Relaxed structures from a DFT study of an N vacancy near the interface of SiO2 on Si3N4

They can include metastable forms and reference structures, such as a clean host or a free molecule. Learned potentials proposed many of the starting structures, and made any amorphous part.

A periodic cell (H11N80O75Si97, charge -1), relaxed in r2SCAN:
263
Lattice="11.3 0 0 0 11.3 0 0.0291 0.0511 25.4063" pbc="T T T"
O 6.299 10.136 0.137
Si 6.87 8.617 0.237
N 1.792 6.457 0.343
Si 3.21 9.717 0.302
O 10.503 10.577 0.307
O 9.001 5.884 0.364
N 10.715 7.851 0.42
Si 9.622 2.244 0.68
O 4.999 5.915 0.78
N 4.185 8.354 0.808
O 11.075 2.938 0.93
N 1.67 9.254 0.869
Si 1.145 2.007 1.051
Si 6.127 4.789 1.074
N 3.77 11.135 1.082
N 8.297 3.09 1.291
Si 3.474 3.819 1.321
Si 5.503 10.904 1.281
Si 10.007 6.604 1.409
N 6.26 1.032 1.614
O 2.551 2.527 1.662
N 5.085 3.504 1.718
N 9.252 0.853 1.811
N 6.627 7.958 1.823
Si 10.614 11.114 1.872
N 11.2 5.494 2.002
Si 1.522 6.119 1.965
Si 7.769 1.588 2.074
N 0.666 0.872 2.21
N 2.712 4.949 2.335
N 7.107 5.274 2.425
Si 5.027 8.404 2.371
Si 1.298 9.179 2.57
Si 5.511 2.149 2.724
Si 8.032 3.885 2.806
N 10.973 9.757 2.841
N 5.199 10.045 2.797
N 9.147 7.1 2.897
H 10.26 9.041 2.943
Si 3.747 11.009 2.882
Si 7.39 6.917 2.951
N 1.469 7.53 3.073
N 7.069 2.538 3.412
Si 10.972 4.604 3.46
H 3.613 6.879 3.464
N 2.373 10.171 3.505
N 4.296 1.257 3.625
N 0.87 3.411 3.739
N 9.485 3.831 3.742
N 4.399 7.471 3.681
Si 0.694 1.678 3.832
Si 2.376 4.229 3.852
H 9.715 1.859 4.109
N 10.449 1.258 4.449
Si 9.651 6.711 4.541
N 11.153 5.984 4.644
N 6.816 7.365 4.577
N 2.409 5.656 4.731
Si 1.336 6.908 4.73
N 1.949 1.125 4.898
N 3.425 3.51 4.992
Si 3.514 1.846 5.106
N 8.432 5.54 5.113
Si 1.881 10.697 5.1
H 7.405 2.437 5.224
Si 5.232 7.192 5.16
Si 9.019 4.003 5.468
N 0.312 10.393 5.669
Si 10.263 0.295 5.795
N 9.253 7.771 5.849
Si 7.776 6.831 5.923
N 8.063 2.684 5.971
Si 3.295 4.973 5.969
N 4.857 5.648 6.02
N 1.84 7.687 6.214
N 3.068 10.124 6.229
N 8.903 10.67 6.308
H 10.83 4.991 6.404
H 5.549 10.661 6.391
N 5.058 8.26 6.551
N 4.173 1.516 6.672
N 10.154 4.285 6.672
Si 3.347 8.505 6.803
Si 9.28 9.069 6.912
Si 4.283 11.112 6.959
N 10.723 0.833 7.323
N 2.255 5.151 7.37
Si 5.788 5.249 7.435
N 6.997 6.536 7.395
Si 0.35 10.623 7.38
Si 7.464 2.456 7.568
N 6.059 3.522 7.636
Si 1.812 6.776 7.75
N 7.692 9.139 7.774
Si 7.984 10.877 7.812
N 6.786 0.839 7.93
Si 6.321 8.117 7.863
N 10.747 9.274 7.956
N 1.624 0.191 8.142
Si 4.659 2.54 8.08
N 0.57 3.133 8.282
Si 10.236 3.764 8.265
N 3.161 7.662 8.323
Si 0.516 1.469 8.435
N 8.919 2.674 8.524
Si 1.938 4.046 8.641
N 4.21 10.824 8.681
N 4.901 5.525 8.85
N 3.248 3.072 8.864
N 0.565 6.935 8.944
Si 5.634 0.366 9.249
Si 0.235 8.596 9.308
N 8.82 11.154 9.289
Si 2.588 10.951 9.437
Si 4.29 6.994 9.456
N 5.608 8.137 9.458
N 10.207 4.834 9.601
H 5.248 4.95 9.61
Si 9.387 1.45 9.66
N 5.085 1.863 9.687
N 1.696 9.524 9.858
N 11.077 1.237 9.992
N 1.699 4.813 10.174
H 9.36 4.816 10.151
Si 0.234 5.719 10.217
Si 3.557 2.285 10.415
N 6.379 10.701 10.4
N 2.406 0.98 10.652
Si 7.965 11.246 10.786
N 10.901 8.698 10.891
Si 5.846 9.123 10.851
N 8.436 1.625 11.045
N 3.857 6.463 11.04
H 8.803 7.056 10.994
Si 0.631 0.837 11.409
Si 2.923 4.988 11.377
Si 1.186 9.195 11.469
N 3.68 3.453 11.698
N 11.143 6.247 11.836
Si 9.96 7.551 11.754
O 7.037 8.746 11.912
N 4.434 9.15 11.875
Si 3.761 7.625 12.317
N 1.007 10.655 12.288
N 2.026 7.977 12.381
N 8.44 10.871 12.397
Si 8.993 1.26 12.62
N 10.777 1.537 12.631
O 2.203 5.387 12.79
O 5.636 4.704 12.909
Si 1.133 6.599 12.934
Si 7.16 9.975 13.076
Si 4.632 3.414 13.218
N 9.623 8.191 13.291
Si 4.756 10.217 13.31
O 5.519 2.101 13.431
H 10.065 9.097 13.413
O 3.39 11.138 13.459
N 4.672 7.047 13.739
O 8.17 1.883 13.825
O 7.492 6.705 13.809
Si 1.839 10.741 13.782
Si 6.024 5.943 13.868
Si 0.18 1.841 14.137
O 1.275 3.026 14.138
O 0.827 6.89 14.512
Si 8.404 7.923 14.46
O 1.014 0.529 14.621
O 3.681 3.671 14.583
O 1.682 9.41 14.665
N 7.497 9.359 14.659
Si 6.72 2.049 14.782
N 4.801 9.53 14.936
O 6.419 0.399 15.2
O 10.396 2.19 15.259
O 6.179 5.226 15.311
Si 4.523 7.892 15.251
Si 2.318 3.252 15.374
Si 1.573 8.008 15.442
Si 6.269 10.168 15.622
O 3.062 7.532 15.843
O 9.14 7.717 15.895
O 2.483 1.854 16.246
O 1.557 4.322 16.411
O 5.631 7.422 16.373
Si 6.346 5.989 16.707
Si 10.32 1.971 16.839
O 10.53 5.755 16.817
O 0.837 8.262 16.855
O 8.828 1.503 17.178
Si 9.328 6.773 17.186
O 6.172 9.987 17.247
O 0.149 0.925 17.305
O 7.847 6.104 17.329
Si 1.756 0.884 17.372
Si 0.261 4.64 17.379
O 2.04 10.561 17.497
O 10.647 3.336 17.613
O 5.512 5.135 17.76
Si 1.252 9.251 18.081
O 4.736 2.787 18.39
Si 8.02 1.783 18.535
O 7.345 3.254 18.62
O 9.706 7.514 18.606
Si 5.865 10.777 18.619
O 6.87 0.708 18.722
O 2.307 1.577 18.738
Si 5.861 3.905 18.724
O 11.133 9.708 18.732
O 4.411 0.161 18.788
O 0.669 5.113 18.868
Si 3.87 1.647 19.139
O 2.11 8.378 19.182
Si 10.011 8.835 19.511
O 9.094 1.479 19.706
O 8.593 9.566 19.764
O 6.063 9.832 19.934
O 5.773 4.603 20.184
O 3.855 6.543 20.194
Si 0.764 4.961 20.471
Si 2.524 7.451 20.462
O 3.957 2.105 20.689
O 1.855 3.792 20.725
Si 7.401 9.83 20.846
O 1.335 6.423 20.934
O 10.627 8.723 21.031
Si 4.86 5.596 21.067
Si 8.993 0.977 21.233
O 10.669 4.533 21.256
Si 3.154 3.236 21.51
O 7.694 11.31 21.496
O 10.264 0.05 21.613
O 2.901 8.432 21.713
O 8.969 2.396 22.027
O 4.005 4.542 21.967
O 5.8 6.53 21.974
O 7.297 8.7 22.009
Si 10.852 9.933 22.117
Si 10.053 3.544 22.431
O 1.131 10.239 22.36
O 2.678 2.457 22.823
Si 6.819 7.397 22.867
O 11.292 2.667 22.971
Si 2.199 9.178 22.951
O 8.099 6.48 23.278
O 10.139 9.433 23.48
Si 1.407 2.923 23.668
O 9.345 4.323 23.674
O 1.441 4.606 23.745
O 1.281 8.121 23.782
O 3.671 6.537 23.998
O 3.224 9.806 24.056
Si 8.338 5.348 24.426
N 6.112 7.78 24.385
Si 2.534 5.493 24.572
H 9.525 1.818 24.712
O 1.488 1.862 24.896
O 6.923 4.75 25.008
Si 4.703 7.158 25.123
Si 9.962 9.254 25.071
O 3.353 4.229 25.179
O 8.441 8.879 25.342
Si 1.072 7.974 25.375

A periodic cell (H11N80O75Si97, charge -1), relaxed in r2SCAN:
263
Lattice="11.3 0 0 0 11.3 0 0.0291 0.0511 25.4063" pbc="T T T"
O 6.31 10.138 0.138
Si 6.876 8.616 0.236
O 9.026 5.871 0.348
N 1.798 6.462 0.343
Si 3.217 9.722 0.308
O 10.507 10.576 0.308
N 10.721 7.852 0.419
Si 9.628 2.246 0.683
O 5.007 5.914 0.775
N 4.192 8.356 0.808
O 11.081 2.939 0.931
N 1.678 9.26 0.874
Si 1.151 2.007 1.044
Si 6.138 4.789 1.071
N 3.781 11.138 1.087
N 8.304 3.092 1.293
Si 3.483 3.818 1.312
Si 5.514 10.904 1.284
Si 10.016 6.599 1.407
N 6.272 1.033 1.614
O 2.562 2.522 1.645
N 5.095 3.503 1.71
N 9.262 0.855 1.811
N 6.637 7.956 1.821
Si 10.623 11.114 1.874
N 11.208 5.49 2.003
Si 1.53 6.117 1.964
Si 7.779 1.589 2.079
N 0.679 0.871 2.204
N 2.72 4.944 2.329
N 7.117 5.275 2.422
Si 5.037 8.403 2.372
Si 1.309 9.18 2.576
Si 5.521 2.151 2.723
Si 8.04 3.885 2.81
N 10.983 9.758 2.844
N 5.212 10.043 2.797
N 9.156 7.093 2.897
Si 3.761 11.009 2.888
Si 7.399 6.917 2.953
H 10.271 9.043 2.951
N 1.476 7.528 3.068
N 7.076 2.539 3.415
Si 10.98 4.601 3.464
H 3.63 6.869 3.462
N 2.389 10.169 3.511
N 4.31 1.257 3.627
N 0.882 3.408 3.736
N 9.491 3.829 3.749
N 4.413 7.466 3.678
Si 0.711 1.675 3.831
Si 2.389 4.225 3.848
H 9.732 1.858 4.115
N 10.466 1.25 4.444
Si 9.659 6.707 4.547
N 11.163 5.979 4.646
N 6.83 7.366 4.577
N 2.423 5.655 4.723
Si 1.346 6.905 4.723
N 1.967 1.127 4.9
N 3.44 3.509 4.989
Si 3.534 1.846 5.113
N 8.439 5.539 5.124
Si 1.906 10.701 5.109
Si 5.245 7.193 5.162
H 7.404 2.425 5.253
Si 9.02 3.999 5.477
N 0.338 10.387 5.67
Si 10.284 0.285 5.791
Si 7.784 6.835 5.933
N 9.265 7.772 5.851
N 8.069 2.678 5.991
Si 3.312 4.976 5.962
N 4.875 5.646 6.022
N 1.849 7.695 6.194
N 3.098 10.14 6.239
N 8.919 10.672 6.308
H 10.831 4.979 6.421
H 5.584 10.657 6.414
N 5.067 8.262 6.542
N 4.205 1.519 6.676
N 10.154 4.271 6.683
Si 3.359 8.512 6.788
Si 9.291 9.071 6.916
Si 4.324 11.117 6.984
N 10.751 0.829 7.312
N 2.271 5.156 7.358
N 7.003 6.55 7.405
Si 0.373 10.618 7.383
Si 5.796 5.265 7.452
Si 7.479 2.456 7.596
N 6.08 3.536 7.662
Si 1.818 6.783 7.732
N 7.703 9.146 7.773
Si 8 10.88 7.818
Si 6.321 8.136 7.884
N 6.802 0.84 7.967
N 10.766 9.274 7.955
Si 4.692 2.536 8.088
N 1.651 0.183 8.155
N 0.588 3.13 8.269
Si 10.248 3.749 8.276
N 3.15 7.685 8.306
Si 0.534 1.466 8.421
N 8.932 2.658 8.558
Si 1.954 4.048 8.622
N 4.251 10.846 8.712
N 3.266 3.071 8.857
N 4.896 5.562 8.858
N 0.571 6.933 8.926
Si 5.685 0.363 9.33
Si 0.24 8.587 9.31
N 8.848 11.138 9.288
Si 4.295 7.056 9.444
N 5.573 8.212 9.444
Si 2.629 10.932 9.438
N 10.218 4.825 9.6
H 5.262 5.013 9.629
Si 9.405 1.426 9.686
N 5.118 1.88 9.709
N 1.709 9.525 9.887
N 11.115 1.224 9.976
N 1.699 4.817 10.148
H 9.352 4.862 10.117
Si 0.235 5.728 10.205
Si 3.594 2.313 10.405
N 6.418 10.731 10.527
N 2.478 0.972 10.678
Si 8.076 11.086 10.835
N 10.894 8.662 10.882
Si 5.982 9.075 10.949
N 3.819 6.523 11.022
H 8.801 6.973 11.017
N 8.521 1.554 11.135
Si 2.913 5.037 11.335
Si 0.772 0.889 11.355
Si 1.147 9.202 11.479
N 3.687 3.513 11.671
O 7.198 8.541 11.749
N 11.16 6.249 11.823
Si 9.92 7.54 11.764
N 4.481 9.163 11.958
Si 3.739 7.642 12.332
N 0.887 10.686 12.255
N 8.943 10.674 12.254
Si 9.45 1.088 12.48
N 11.046 1.757 12.529
N 2.001 8.021 12.465
O 2.213 5.39 12.767
O 5.698 4.722 12.899
Si 1.123 6.579 12.937
O 5.453 2.127 13.216
Si 4.619 3.506 13.168
N 9.65 8.083 13.354
Si 4.447 10.218 13.371
Si 7.974 10.945 13.643
Si 5.911 0.641 13.655
H 10.413 8.654 13.704
N 4.551 6.947 13.762
O 2.974 10.742 13.833
Si 5.994 5.985 13.887
Si 1.383 10.631 13.877
O 8.868 1.036 14.025
O 7.31 6.958 13.97
Si 0.236 1.992 14.133
O 1.475 3.01 14.104
O 0.795 6.745 14.535
Si 8.367 8.109 14.46
O 3.803 3.661 14.625
O 0.739 0.552 14.688
O 0.877 9.329 14.685
N 4.953 9.413 14.845
N 7.705 9.703 14.811
Si 4.457 7.86 15.219
O 6.02 0.473 15.342
O 10.531 2.578 15.252
O 6.247 5.157 15.278
Si 2.404 3.258 15.405
Si 1.347 7.98 15.444
O 2.926 7.835 15.707
Si 6.23 10.172 15.665
O 9.086 7.799 15.915
O 2.503 1.827 16.231
O 1.591 4.324 16.418
O 5.472 7.308 16.384
Si 6.325 5.945 16.679
Si 10.338 2.122 16.788
O 10.503 5.771 16.792
O 0.791 8.129 16.955
O 8.821 1.672 17.067
O 0.108 1.001 17.237
Si 9.299 6.805 17.161
Si 1.711 0.874 17.336
O 7.816 6.122 17.305
O 6.095 9.912 17.266
Si 0.279 4.699 17.378
O 1.955 10.539 17.427
O 10.688 3.396 17.704
O 5.505 5.056 17.713
Si 1.22 9.224 18.087
O 4.709 2.76 18.379
Si 8.031 1.771 18.466
O 6.899 0.664 18.572
O 7.313 3.216 18.624
O 9.674 7.507 18.606
Si 5.851 10.764 18.617
O 2.272 1.533 18.717
Si 5.836 3.873 18.731
O 11.108 9.706 18.734
O 4.403 0.153 18.799
O 0.71 5.224 18.845
Si 3.831 1.629 19.131
O 2.122 8.425 19.207
Si 9.988 8.825 19.51
O 9.103 1.416 19.621
O 8.573 9.562 19.761
O 6.054 9.859 19.952
O 5.756 4.61 20.167
O 3.865 6.569 20.188
Si 0.777 5.01 20.448
Si 2.54 7.482 20.475
O 3.921 2.109 20.672
O 1.855 3.823 20.681
Si 7.399 9.844 20.853
O 1.354 6.456 20.953
O 10.609 8.717 21.028
Si 4.858 5.61 21.062
Si 9.011 0.979 21.174
O 10.681 4.569 21.223
Si 3.135 3.255 21.49
O 7.699 11.336 21.468
O 10.268 0.049 21.584
O 2.929 8.452 21.729
O 8.993 2.422 21.921
O 3.997 4.553 21.951
O 5.814 6.531 21.965
O 7.29 8.72 22.018
Si 10.851 9.933 22.107
O 1.131 10.236 22.343
Si 10.056 3.567 22.384
O 2.656 2.477 22.8
O 11.284 2.69 22.946
Si 6.822 7.406 22.869
Si 2.204 9.193 22.958
O 8.106 6.496 23.276
O 10.143 9.445 23.476
O 9.325 4.323 23.627
Si 1.393 2.939 23.66
O 1.436 4.62 23.742
O 1.288 8.134 23.787
O 3.675 6.54 23.995
O 3.224 9.827 24.062
Si 8.345 5.351 24.414
N 6.111 7.783 24.383
Si 2.536 5.498 24.57
H 9.532 1.829 24.71
O 1.477 1.872 24.881
O 6.932 4.756 25.002
Si 4.705 7.16 25.124
Si 9.967 9.254 25.068
O 3.355 4.23 25.169
O 8.446 8.872 25.328
Si 1.079 7.981 25.38

A periodic cell (H11N80O75Si97, charge -1), relaxed in r2SCAN:
263
Lattice="11.3 0 0 0 11.3 0 0.0291 0.0511 25.4063" pbc="T T T"
O 6.307 10.151 0.135
Si 6.871 8.629 0.236
N 1.797 6.47 0.342
Si 3.213 9.735 0.309
O 10.513 10.588 0.313
O 9.015 5.9 0.35
N 10.718 7.868 0.424
Si 9.636 2.258 0.681
O 5.004 5.933 0.778
N 4.192 8.37 0.81
O 11.091 2.949 0.931
N 1.678 9.265 0.882
Si 1.161 2.017 1.045
Si 6.137 4.809 1.072
N 3.78 11.15 1.087
N 8.309 3.105 1.285
Si 3.487 3.833 1.318
Si 5.514 10.918 1.281
Si 10.015 6.615 1.407
N 6.273 1.046 1.611
O 2.568 2.536 1.653
N 5.099 3.519 1.714
N 9.269 0.87 1.815
N 6.634 7.966 1.824
Si 10.63 11.126 1.877
N 11.211 5.505 1.999
Si 1.534 6.13 1.966
Si 7.782 1.602 2.071
N 0.689 0.88 2.205
N 2.725 4.96 2.336
N 7.12 5.289 2.423
Si 5.037 8.416 2.376
Si 1.313 9.187 2.583
Si 5.525 2.164 2.722
Si 8.046 3.899 2.801
N 10.989 9.769 2.849
N 5.216 10.057 2.796
N 9.159 7.106 2.898
Si 3.765 11.021 2.888
Si 7.402 6.93 2.957
H 10.274 9.057 2.957
N 1.49 7.537 3.083
N 7.083 2.553 3.407
Si 10.992 4.609 3.455
H 3.626 6.901 3.487
N 2.397 10.177 3.512
N 4.318 1.266 3.631
N 0.893 3.417 3.737
N 9.502 3.841 3.735
N 4.42 7.486 3.697
Si 0.724 1.684 3.83
Si 2.4 4.234 3.854
H 9.738 1.848 4.099
N 10.481 1.259 4.441
Si 9.667 6.711 4.541
N 11.175 5.989 4.639
N 6.838 7.379 4.586
N 2.433 5.654 4.743
Si 1.361 6.908 4.74
N 1.975 1.129 4.904
N 3.46 3.512 4.985
Si 3.542 1.85 5.12
N 8.445 5.545 5.115
Si 1.913 10.7 5.109
H 7.411 2.459 5.215
Si 5.258 7.207 5.177
Si 9.038 4.01 5.462
N 0.349 10.379 5.669
Si 10.306 0.281 5.776
Si 7.796 6.837 5.936
N 9.279 7.765 5.852
N 8.068 2.702 5.964
Si 3.337 4.969 5.97
N 4.893 5.655 6.033
N 1.881 7.676 6.228
N 3.094 10.127 6.243
N 8.935 10.661 6.261
H 10.872 4.984 6.366
H 5.561 10.666 6.43
N 10.193 4.287 6.65
N 5.086 8.267 6.576
N 4.186 1.522 6.696
Si 3.376 8.51 6.819
Si 9.308 9.068 6.904
Si 4.295 11.119 6.994
N 10.77 0.831 7.297
N 2.331 5.133 7.39
N 7.022 6.545 7.417
Si 0.378 10.611 7.386
Si 5.807 5.262 7.462
Si 7.481 2.476 7.563
N 6.074 3.531 7.667
N 7.709 9.152 7.748
Si 7.997 10.89 7.741
Si 1.87 6.756 7.758
N 6.808 0.854 7.921
Si 6.347 8.127 7.902
N 10.779 9.249 7.942
Si 4.693 2.527 8.124
N 1.649 0.172 8.168
N 0.621 3.138 8.249
Si 10.284 3.774 8.242
N 3.194 7.673 8.342
Si 0.553 1.473 8.412
N 8.95 2.701 8.496
Si 1.994 4.027 8.659
N 4.233 10.825 8.719
N 3.285 3.038 8.926
N 4.929 5.544 8.886
N 0.612 6.892 8.933
N 8.91 11.152 9.158
Si 5.69 0.351 9.271
Si 0.244 8.544 9.294
Si 4.321 7.02 9.489
N 5.643 8.154 9.52
Si 2.601 10.929 9.475
Si 9.41 1.454 9.592
N 10.25 4.83 9.591
H 5.302 4.98 9.643
N 5.132 1.84 9.731
N 1.68 9.506 9.886
N 11.096 1.274 9.96
H 9.457 4.695 10.203
N 1.758 4.784 10.197
Si 0.288 5.688 10.223
N 6.495 10.655 10.353
Si 3.608 2.25 10.482
N 2.419 0.949 10.71
Si 8.116 11.127 10.671
N 10.877 8.584 10.861
Si 5.855 9.171 10.931
N 8.433 1.551 10.971
N 3.848 6.509 11.067
H 8.765 6.955 11.089
Si 0.629 0.866 11.385
Si 2.988 4.977 11.399
Si 1.107 9.177 11.47
N 3.761 3.436 11.757
N 11.185 6.177 11.847
Si 9.963 7.453 11.781
N 4.371 9.236 11.881
O 6.998 8.832 12.051
N 8.886 10.684 12.145
N 0.77 10.65 12.241
Si 3.715 7.681 12.334
Si 9.113 1.13 12.475
N 1.971 8.005 12.456
N 10.79 1.669 12.566
O 2.262 5.374 12.806
O 4.965 0.448 12.867
O 5.568 4.846 12.943
Si 1.153 6.544 12.963
Si 7.535 10.109 13.053
Si 4.693 3.489 13.315
N 9.665 8.035 13.343
Si 4.318 10.351 13.284
H 10.351 8.725 13.636
Si 6.459 0.883 13.726
O 8.114 1.498 13.688
O 5.824 2.446 13.74
N 4.597 7.139 13.772
O 2.829 10.626 13.829
Si 5.944 6.054 13.941
Si 1.245 10.59 13.87
O 7.397 6.824 13.964
Si 0.066 1.942 14.125
O 1.281 2.996 14.119
Si 8.437 7.978 14.526
O 3.673 3.641 14.643
O 0.872 6.716 14.568
O 0.635 0.524 14.672
O 0.72 9.298 14.683
N 7.738 9.52 14.671
N 5 9.685 14.73
O 10.302 2.409 15.24
Si 4.507 8.136 15.184
Si 2.283 3.214 15.383
O 6.053 5.287 15.375
Si 1.357 8.011 15.435
Si 6.405 10.474 15.393
O 2.953 8.099 15.623
O 9.19 7.75 15.954
O 2.409 1.772 16.186
O 1.496 4.264 16.427
O 5.471 7.545 16.386
Si 6.212 6.124 16.738
Si 10.239 2.026 16.805
O 10.413 5.688 16.843
O 0.841 8.07 16.966
O 8.725 1.595 17.124
O 6.224 10.26 17.053
O 0.042 0.933 17.239
Si 9.269 6.772 17.223
Si 1.652 0.845 17.328
O 7.728 6.229 17.329
Si 0.202 4.623 17.4
O 1.925 10.518 17.438
O 10.613 3.313 17.692
O 5.405 5.265 17.817
Si 1.219 9.188 18.092
O 4.647 2.864 18.326
Si 7.963 1.882 18.512
O 7.267 3.351 18.517
Si 5.852 10.878 18.491
O 4.369 0.214 18.656
O 2.229 1.562 18.678
Si 5.775 3.977 18.703
O 9.669 7.456 18.665
O 11.097 9.658 18.722
O 6.792 0.843 18.752
O 0.643 5.151 18.86
Si 3.801 1.68 19.053
O 2.116 8.408 19.224
Si 9.975 8.807 19.521
O 9.044 1.562 19.673
O 8.567 9.566 19.724
O 6.049 9.876 19.773
O 5.73 4.59 20.197
O 3.837 6.55 20.23
Si 0.737 4.982 20.463
Si 2.51 7.464 20.495
O 3.9 2.113 20.613
O 1.826 3.808 20.696
Si 7.343 9.85 20.758
O 1.312 6.438 20.944
O 10.582 8.727 21.044
Si 4.832 5.587 21.095
Si 8.954 0.998 21.188
O 10.645 4.54 21.242
O 7.651 11.324 21.421
Si 3.117 3.228 21.475
O 10.222 0.059 21.56
O 2.889 8.448 21.741
O 7.2 8.719 21.927
O 8.949 2.398 22.017
O 3.97 4.521 21.972
O 5.789 6.498 22.001
Si 10.817 9.956 22.106
O 1.099 10.256 22.347
Si 10.029 3.553 22.419
O 2.637 2.436 22.778
Si 6.799 7.424 22.848
O 11.268 2.687 22.976
Si 2.173 9.211 22.961
O 8.099 6.535 23.27
O 10.113 9.475 23.48
O 9.316 4.349 23.646
Si 1.395 2.929 23.655
O 1.449 4.61 23.738
O 1.261 8.152 23.793
O 3.67 6.551 23.995
O 3.202 9.839 24.062
Si 8.335 5.387 24.411
N 6.105 7.806 24.375
Si 2.537 5.502 24.569
H 9.54 1.832 24.713
O 1.494 1.875 24.887
O 6.926 4.784 25.001
Si 4.703 7.175 25.121
Si 9.962 9.271 25.073
O 3.361 4.242 25.175
O 8.444 8.888 25.347
Si 1.074 7.99 25.385
